Relaxed structures: MgCN2

In MgCN2, one N atom in 16 (site 2 of 2) was replaced by O, P or S. All runs used one cell of 32 atoms, in which the atoms and the lattice relaxed.

MgCN2 (Pnma), relaxed in HSE06:
{"group": "Pnma", "cell": {"a": 10.836, "b": 3.27, "c": 4.793}, "sites": [["C", "4c", 0.1215, 0.75, 0.5785], ["Mg", "4c", 0.1278, 0.25, 0.0756], ["N", "4c", 0.0658, 0.75, 0.799], ["N", "4c", 0.1829, 0.75, 0.3645]]}

MgCN2 (Pnma), relaxed in r2SCAN+rVV10:
{"group": "Pnma", "cell": {"a": 10.781, "b": 3.247, "c": 4.774}, "sites": [["C", "4c", 0.121, 0.75, 0.5736], ["Mg", "4c", 0.1284, 0.25, 0.0716], ["N", "4c", 0.0644, 0.75, 0.795], ["N", "4c", 0.184, 0.75, 0.3594]]}

MgCN2 (Pnma), relaxed in PBE0:
{"group": "Pnma", "cell": {"a": 10.834, "b": 3.269, "c": 4.792}, "sites": [["C", "4c", 0.1215, 0.75, 0.5782], ["Mg", "4c", 0.1278, 0.25, 0.0754], ["N", "4c", 0.0657, 0.75, 0.7987], ["N", "4c", 0.1829, 0.75, 0.3643]]}

O substituting for N (site 2 of 2) in MgCN2 (Pnma), 1 in 16, spin-polarized, relaxed in HSE06:
32
Lattice="-0.0371 3.2642 4.8165 -0.0371 -3.2642 4.8165 10.8008 0 -0.0839" pbc="T T T"
O 4.575 0.816 1.516
N 1.953 -0.839 1.79
Mg 6.772 0.816 1.949
C 9.482 0.816 1.944
C 1.284 -0.826 2.815
Mg 3.971 -0.848 2.783
N 8.818 0.816 2.971
N 6.102 -0.78 3.246
N 0.681 -0.814 3.871
N 0.681 2.446 3.871
N 3.386 0.816 4.133
N 3.382 -2.448 4.267
C 6.665 -0.807 4.326
C 6.665 2.44 4.326
Mg 9.389 -0.822 4.366
Mg 9.389 2.454 4.366
C 4.359 -2.448 5.044
Mg 1.401 -2.448 5.22
Mg 1.323 0.816 5.202
C 4.027 0.816 5.171
N 7.295 -0.826 5.373
N 7.295 2.458 5.373
N 10.047 -2.448 5.702
N 10.021 0.816 5.702
N 4.611 0.816 6.24
N 1.916 -0.793 6.606
Mg 6.715 0.816 6.772
C 9.42 0.816 6.761
C 1.247 -0.806 7.631
Mg 3.934 -0.784 7.6
N 8.757 0.816 7.788
N 6.065 -0.853 8.063

O substituting for N (site 2 of 2) in MgCN2 (Pnma), 1 in 16, spin-polarized, relaxed in PBEsol:
32
Lattice="-0.0389 3.2519 4.8148 -0.0389 -3.2519 4.8148 10.7568 0 -0.0884" pbc="T T T"
O 4.571 0.813 1.506
N 1.954 -0.838 1.763
Mg 6.753 0.813 1.957
C 9.447 0.813 1.96
C 1.272 -0.826 2.792
Mg 3.947 -0.847 2.769
N 8.769 0.813 2.991
N 6.064 -0.774 3.251
N 0.663 -0.814 3.856
N 0.663 2.44 3.856
N 3.352 0.813 4.106
N 3.37 -2.439 4.244
C 6.628 -0.808 4.34
C 6.628 2.434 4.34
Mg 9.337 -0.819 4.378
Mg 9.337 2.445 4.378
C 4.357 -2.439 5.026
C 4.009 0.813 5.148
Mg 1.392 -2.439 5.204
Mg 1.323 0.813 5.179
N 7.276 -0.824 5.39
N 7.276 2.45 5.39
N 10.017 -2.439 5.709
N 9.992 0.813 5.709
N 4.601 0.813 6.223
N 1.915 -0.788 6.577
Mg 6.692 0.813 6.78
C 9.384 0.813 6.774
C 1.233 -0.8 7.607
Mg 3.908 -0.779 7.583
N 8.706 0.813 7.806
N 6.025 -0.852 8.065

O substituting for N (site 2 of 2) in MgCN2 (Pnma), 1 in 16, spin-polarized, relaxed in r2SCAN:
32
Lattice="-0.0359 3.2543 4.8174 -0.0359 -3.2543 4.8174 10.7802 0 -0.0814" pbc="T T T"
O 4.573 0.814 1.517
N 1.954 -0.835 1.777
Mg 6.762 0.814 1.959
C 9.467 0.814 1.957
C 1.279 -0.824 2.803
Mg 3.959 -0.844 2.777
N 8.795 0.814 2.985
N 6.085 -0.777 3.256
N 0.674 -0.813 3.862
N 0.674 2.44 3.862
N 3.374 0.814 4.125
N 3.375 -2.441 4.259
C 6.65 -0.805 4.339
C 6.65 2.432 4.339
Mg 9.366 -0.819 4.378
Mg 9.366 2.446 4.378
C 4.359 -2.441 5.036
Mg 1.398 -2.441 5.212
Mg 1.327 0.814 5.192
C 4.025 0.814 5.163
N 7.288 -0.824 5.387
N 7.288 2.451 5.387
N 10.035 -2.441 5.713
N 10.011 0.814 5.713
N 4.611 0.814 6.235
N 1.918 -0.792 6.594
Mg 6.709 0.814 6.783
C 9.408 0.814 6.775
C 1.243 -0.803 7.62
Mg 3.923 -0.783 7.594
N 8.738 0.814 7.803
N 6.05 -0.85 8.074

O substituting for N (site 2 of 2) in MgCN2 (Pnma), 1 in 16, spin-polarized, relaxed in r2SCAN+rVV10:
32
Lattice="-0.0361 3.2391 4.8037 -0.0361 -3.2391 4.8037 10.743 0 -0.0819" pbc="T T T"
O 4.563 0.81 1.508
N 1.952 -0.832 1.761
Mg 6.74 0.81 1.959
C 9.435 0.81 1.962
C 1.272 -0.821 2.784
Mg 3.943 -0.84 2.761
N 8.758 0.81 2.987
N 6.058 -0.772 3.254
N 0.664 -0.81 3.842
N 0.664 2.43 3.842
N 3.354 0.81 4.103
N 3.362 -2.429 4.238
C 6.626 -0.801 4.335
C 6.626 2.421 4.335
Mg 9.33 -0.815 4.373
Mg 9.33 2.435 4.373
C 4.348 -2.429 5.014
C 4.011 0.81 5.138
Mg 1.393 -2.429 5.19
Mg 1.324 0.81 5.167
N 7.269 -0.82 5.38
N 7.269 2.439 5.38
N 10.007 -2.429 5.706
N 9.983 0.81 5.705
N 4.602 0.81 6.206
N 1.916 -0.788 6.565
Mg 6.689 0.81 6.77
C 9.378 0.81 6.765
C 1.236 -0.798 7.588
Mg 3.907 -0.78 7.565
N 8.701 0.81 7.79
N 6.022 -0.847 8.058

O substituting for N (site 2 of 2) in MgCN2 (Pnma), 1 in 16, spin-polarized, relaxed in PBE0:
32
Lattice="-0.0377 3.2626 4.8162 -0.0377 -3.2626 4.8162 10.7983 0 -0.0852" pbc="T T T"
O 4.576 0.816 1.514
N 1.952 -0.838 1.789
Mg 6.77 0.816 1.95
C 9.479 0.816 1.943
C 1.283 -0.826 2.813
Mg 3.969 -0.847 2.781
N 8.815 0.816 2.97
N 6.099 -0.779 3.248
N 0.68 -0.814 3.869
N 0.68 2.446 3.869
N 3.385 0.816 4.131
N 3.38 -2.447 4.265
C 6.664 -0.807 4.326
C 6.664 2.438 4.326
Mg 9.386 -0.821 4.365
Mg 9.386 2.452 4.365
C 4.359 -2.447 5.041
Mg 1.4 -2.447 5.219
Mg 1.322 0.816 5.2
C 4.026 0.816 5.169
N 7.293 -0.826 5.373
N 7.293 2.457 5.373
N 10.044 -2.447 5.702
N 10.019 0.816 5.702
N 4.609 0.816 6.238
N 1.914 -0.793 6.605
Mg 6.713 0.816 6.772
C 9.418 0.816 6.76
C 1.245 -0.805 7.629
Mg 3.931 -0.784 7.597
N 8.754 0.816 7.787
N 6.062 -0.852 8.064

P substituting for N (site 2 of 2) in MgCN2 (Pnma), 1 in 16, relaxed in HSE06:
32
Lattice="0.014 3.3 4.8288 0.014 -3.3 4.8288 11.2977 0 0.0313" pbc="T T T"
P 5.087 0.825 1.311
N 1.953 -0.808 1.78
Mg 7.463 0.825 2.125
C 10.019 0.825 2.073
Mg 4.01 -0.853 2.799
C 1.305 -0.803 2.82
N 9.375 0.825 3.113
N 6.572 -0.822 3.401
N 0.726 -0.799 3.891
N 0.726 2.449 3.891
N 3.255 -2.475 4.001
N 3.598 0.825 4.257
C 7.173 -0.817 4.459
Mg 9.889 -0.814 4.519
C 7.173 2.467 4.459
Mg 9.889 2.464 4.519
C 4.052 -2.475 4.91
Mg 1.343 -2.475 5.221
Mg 1.38 0.825 5.249
C 4.252 0.825 5.296
N 7.836 -0.796 5.496
N 7.836 2.446 5.496
N 10.592 -2.475 5.825
N 10.566 0.825 5.85
N 4.844 0.825 6.365
N 1.967 -0.842 6.609
Mg 7.089 0.825 6.897
C 9.974 0.825 6.921
C 1.319 -0.847 7.649
Mg 4.024 -0.797 7.628
N 9.341 0.825 7.963
N 6.586 -0.828 8.229

P substituting for N (site 2 of 2) in MgCN2 (Pnma), 1 in 16, relaxed in PBEsol:
32
Lattice="0.0103 3.2919 4.8208 0.0103 -3.2919 4.8208 11.1803 0 0.023" pbc="T T T"
P 5.048 0.823 1.277
N 1.958 -0.803 1.746
Mg 7.378 0.823 2.141
C 9.915 0.823 2.08
C 1.294 -0.799 2.787
Mg 4.018 -0.85 2.806
N 9.263 0.823 3.129
N 6.438 -0.809 3.411
N 3.198 -2.469 3.95
N 0.702 -0.796 3.864
N 0.702 2.442 3.864
N 3.554 0.823 4.234
C 7.059 -0.808 4.472
Mg 9.782 -0.814 4.513
C 7.059 2.454 4.472
Mg 9.782 2.46 4.513
C 4.005 -2.469 4.872
Mg 1.348 -2.469 5.188
Mg 1.396 0.823 5.215
C 4.228 0.823 5.274
N 7.747 -0.793 5.505
N 7.747 2.439 5.505
N 10.483 -2.469 5.812
N 10.464 0.823 5.849
N 4.837 0.823 6.344
N 1.969 -0.843 6.567
Mg 7.025 0.823 6.908
C 9.852 0.823 6.916
C 1.304 -0.847 7.608
Mg 4.029 -0.796 7.627
N 9.184 0.823 7.954
N 6.448 -0.837 8.231

P substituting for N (site 2 of 2) in MgCN2 (Pnma), 1 in 16, relaxed in r2SCAN:
32
Lattice="0.013 3.2973 4.83 0.013 -3.2973 4.83 11.2278 0 0.0291" pbc="T T T"
P 5.051 0.824 1.298
N 1.953 -0.806 1.766
Mg 7.406 0.824 2.137
C 9.955 0.824 2.078
Mg 4.017 -0.855 2.814
C 1.297 -0.801 2.804
N 9.308 0.824 3.122
N 6.496 -0.816 3.416
N 0.714 -0.798 3.879
N 0.714 2.446 3.879
N 3.225 -2.473 3.979
N 3.574 0.824 4.257
C 7.108 -0.81 4.474
Mg 9.827 -0.814 4.519
C 7.108 2.459 4.474
Mg 9.827 2.463 4.519
C 4.025 -2.473 4.896
Mg 1.346 -2.473 5.208
Mg 1.392 0.824 5.235
C 4.241 0.824 5.294
N 7.785 -0.794 5.507
N 7.785 2.442 5.507
N 10.524 -2.473 5.825
N 10.506 0.824 5.856
N 4.842 0.824 6.361
N 1.966 -0.843 6.596
Mg 7.06 0.824 6.915
C 9.906 0.824 6.925
C 1.31 -0.848 7.634
Mg 4.03 -0.794 7.644
N 9.253 0.824 7.962
N 6.509 -0.833 8.246

P substituting for N (site 2 of 2) in MgCN2 (Pnma), 1 in 16, relaxed in r2SCAN+rVV10:
32
Lattice="0.0106 3.2844 4.8145 0.0106 -3.2844 4.8145 11.1682 0 0.0236" pbc="T T T"
P 5.029 0.821 1.277
N 1.952 -0.801 1.748
Mg 7.363 0.821 2.135
C 9.902 0.821 2.076
C 1.289 -0.797 2.783
Mg 4.013 -0.849 2.805
N 9.252 0.821 3.118
N 6.438 -0.808 3.411
N 3.196 -2.463 3.949
N 0.701 -0.795 3.855
N 0.701 2.437 3.855
N 3.55 0.821 4.238
C 7.058 -0.804 4.466
Mg 9.773 -0.812 4.505
C 7.058 2.446 4.466
Mg 9.773 2.454 4.505
C 3.997 -2.463 4.865
Mg 1.34 -2.463 5.183
Mg 1.394 0.821 5.208
C 4.225 0.821 5.271
N 7.742 -0.789 5.494
N 7.742 2.432 5.494
N 10.469 -2.463 5.808
N 10.455 0.821 5.843
N 4.832 0.821 6.334
N 1.962 -0.841 6.562
Mg 7.024 0.821 6.9
C 9.847 0.821 6.906
C 1.3 -0.845 7.597
Mg 4.023 -0.793 7.62
N 9.181 0.821 7.938
N 6.449 -0.834 8.226

P substituting for N (site 2 of 2) in MgCN2 (Pnma), 1 in 16, relaxed in PBE0:
32
Lattice="0.0142 3.2978 4.8281 0.0142 -3.2978 4.8281 11.3006 0 0.0318" pbc="T T T"
P 5.089 0.824 1.308
N 1.954 -0.807 1.779
Mg 7.466 0.824 2.127
C 10.023 0.824 2.076
Mg 4.007 -0.851 2.796
C 1.305 -0.802 2.818
N 9.378 0.824 3.115
N 6.575 -0.821 3.402
N 0.725 -0.798 3.888
N 0.725 2.447 3.888
N 3.255 -2.473 3.999
N 3.598 0.824 4.254
C 7.176 -0.816 4.46
Mg 9.891 -0.813 4.521
C 7.176 2.465 4.46
Mg 9.891 2.462 4.521
C 4.052 -2.473 4.908
Mg 1.343 -2.473 5.219
Mg 1.38 0.824 5.247
C 4.253 0.824 5.293
N 7.84 -0.795 5.497
N 7.84 2.444 5.497
N 10.596 -2.473 5.827
N 10.57 0.824 5.853
N 4.845 0.824 6.362
N 1.968 -0.842 6.607
Mg 7.091 0.824 6.896
C 9.978 0.824 6.923
C 1.319 -0.847 7.646
Mg 4.022 -0.798 7.624
N 9.345 0.824 7.965
N 6.589 -0.828 8.23

S substituting for N (site 2 of 2) in MgCN2 (Pnma), 1 in 16, spin-polarized, relaxed in HSE06:
32
Lattice="-0.0099 3.3035 4.833 -0.0099 -3.3035 4.833 11.1619 0 -0.0221" pbc="T T T"
S 4.932 0.826 1.351
N 1.956 -0.824 1.809
Mg 7.288 0.826 2.049
C 9.865 0.826 2.023
Mg 4.019 -0.894 2.822
C 1.293 -0.807 2.84
N 9.213 0.826 3.058
N 6.428 -0.802 3.355
N 0.693 -0.79 3.899
N 0.693 2.441 3.899
N 3.137 -2.478 4.13
N 3.545 0.826 4.226
C 7.025 -0.805 4.417
C 7.025 2.457 4.417
Mg 9.745 -0.815 4.466
Mg 9.745 2.467 4.466
C 4.266 -2.478 4.615
Mg 1.329 -2.478 5.261
Mg 1.349 0.826 5.264
C 4.183 0.826 5.27
N 7.683 -0.798 5.455
N 7.683 2.45 5.455
N 10.426 -2.478 5.784
N 10.399 0.826 5.811
N 4.768 0.826 6.344
N 1.946 -0.828 6.642
Mg 6.979 0.826 6.875
C 9.798 0.826 6.874
C 1.283 -0.845 7.673
Mg 4.009 -0.758 7.655
N 9.149 0.826 7.909
N 6.418 -0.85 8.188

S substituting for N (site 2 of 2) in MgCN2 (Pnma), 1 in 16, spin-polarized, relaxed in PBEsol:
32
Lattice="-0.0118 3.2914 4.8237 -0.0118 -3.2914 4.8237 11.095 0 -0.0266" pbc="T T T"
S 4.917 0.823 1.317
N 1.963 -0.819 1.776
C 9.808 0.823 2.041
Mg 7.246 0.823 2.059
Mg 4.008 -0.886 2.809
C 1.284 -0.805 2.811
N 9.145 0.823 3.082
N 6.355 -0.791 3.361
N 0.674 -0.789 3.875
N 0.674 2.435 3.875
N 3.105 -2.469 4.089
N 3.507 0.823 4.193
C 6.966 -0.796 4.428
C 6.966 2.442 4.428
Mg 9.679 -0.814 4.471
Mg 9.679 2.46 4.471
C 4.249 -2.469 4.573
Mg 1.325 -2.469 5.236
Mg 1.363 0.823 5.23
C 4.165 0.823 5.24
N 7.642 -0.793 5.466
N 7.642 2.439 5.466
N 10.367 -2.469 5.781
N 10.351 0.823 5.814
N 4.763 0.823 6.316
N 1.951 -0.827 6.6
Mg 6.94 0.823 6.881
C 9.735 0.823 6.879
C 1.272 -0.841 7.634
Mg 3.996 -0.76 7.632
N 9.06 0.823 7.912
N 6.343 -0.855 8.185

S substituting for N (site 2 of 2) in MgCN2 (Pnma), 1 in 16, spin-polarized, relaxed in r2SCAN:
32
Lattice="-0.0073 3.2958 4.8326 -0.0073 -3.2958 4.8326 11.1273 0 -0.0161" pbc="T T T"
S 4.919 0.824 1.343
N 1.959 -0.819 1.791
C 9.836 0.824 2.04
Mg 7.264 0.824 2.067
Mg 4.011 -0.889 2.824
C 1.288 -0.805 2.823
N 9.18 0.824 3.077
N 6.396 -0.797 3.373
N 0.686 -0.79 3.886
N 0.686 2.438 3.886
N 3.129 -2.472 4.112
N 3.527 0.824 4.223
C 6.999 -0.8 4.437
C 6.999 2.448 4.437
Mg 9.714 -0.815 4.478
Mg 9.714 2.462 4.478
C 4.262 -2.472 4.605
Mg 1.331 -2.472 5.248
Mg 1.363 0.824 5.248
C 4.18 0.824 5.265
N 7.666 -0.795 5.473
N 7.666 2.443 5.473
N 10.397 -2.472 5.794
N 10.38 0.824 5.824
N 4.772 0.824 6.339
N 1.951 -0.829 6.624
Mg 6.97 0.824 6.892
C 9.774 0.824 6.888
C 1.28 -0.843 7.656
Mg 4.003 -0.759 7.656
N 9.112 0.824 7.921
N 6.388 -0.851 8.205

S substituting for N (site 2 of 2) in MgCN2 (Pnma), 1 in 16, spin-polarized, relaxed in r2SCAN+rVV10:
32
Lattice="-0.0084 3.281 4.8164 -0.0084 -3.281 4.8164 11.0823 0 -0.0187" pbc="T T T"
S 4.904 0.82 1.328
N 1.959 -0.815 1.773
C 9.798 0.82 2.041
Mg 7.234 0.82 2.066
Mg 3.997 -0.883 2.807
C 1.282 -0.802 2.801
N 9.138 0.82 3.077
N 6.354 -0.79 3.372
N 0.676 -0.788 3.861
N 0.676 2.428 3.861
N 3.112 -2.461 4.086
N 3.504 0.82 4.2
C 6.963 -0.794 4.433
C 6.963 2.435 4.433
Mg 9.673 -0.811 4.467
Mg 9.673 2.452 4.467
C 4.246 -2.461 4.577
Mg 1.327 -2.461 5.222
Mg 1.365 0.82 5.219
C 4.166 0.82 5.237
N 7.637 -0.791 5.466
N 7.637 2.431 5.466
N 10.36 -2.461 5.78
N 10.346 0.82 5.812
N 4.765 0.82 6.306
N 1.951 -0.826 6.589
Mg 6.941 0.82 6.878
C 9.733 0.82 6.872
C 1.273 -0.839 7.617
Mg 3.988 -0.757 7.624
N 9.061 0.82 7.9
N 6.346 -0.85 8.188

S substituting for N (site 2 of 2) in MgCN2 (Pnma), 1 in 16, spin-polarized, relaxed in PBE0:
32
Lattice="-0.01 3.3021 4.8326 -0.01 -3.3021 4.8326 11.1575 0 -0.0221" pbc="T T T"
S 4.93 0.826 1.348
N 1.955 -0.823 1.808
Mg 7.286 0.826 2.048
C 9.862 0.826 2.026
Mg 4.017 -0.892 2.82
C 1.292 -0.807 2.839
N 9.209 0.826 3.06
N 6.425 -0.801 3.356
N 0.692 -0.79 3.897
N 0.692 2.441 3.897
N 3.136 -2.477 4.129
N 3.546 0.826 4.223
C 7.023 -0.804 4.417
C 7.023 2.455 4.417
Mg 9.74 -0.815 4.468
Mg 9.74 2.466 4.468
C 4.265 -2.477 4.613
Mg 1.328 -2.477 5.26
Mg 1.349 0.826 5.263
C 4.183 0.826 5.268
N 7.681 -0.798 5.454
N 7.681 2.449 5.454
N 10.421 -2.477 5.786
N 10.396 0.826 5.814
N 4.766 0.826 6.342
N 1.945 -0.828 6.64
Mg 6.977 0.826 6.875
C 9.794 0.826 6.876
C 1.282 -0.844 7.671
Mg 4.007 -0.759 7.653
N 9.143 0.826 7.91
N 6.415 -0.85 8.188
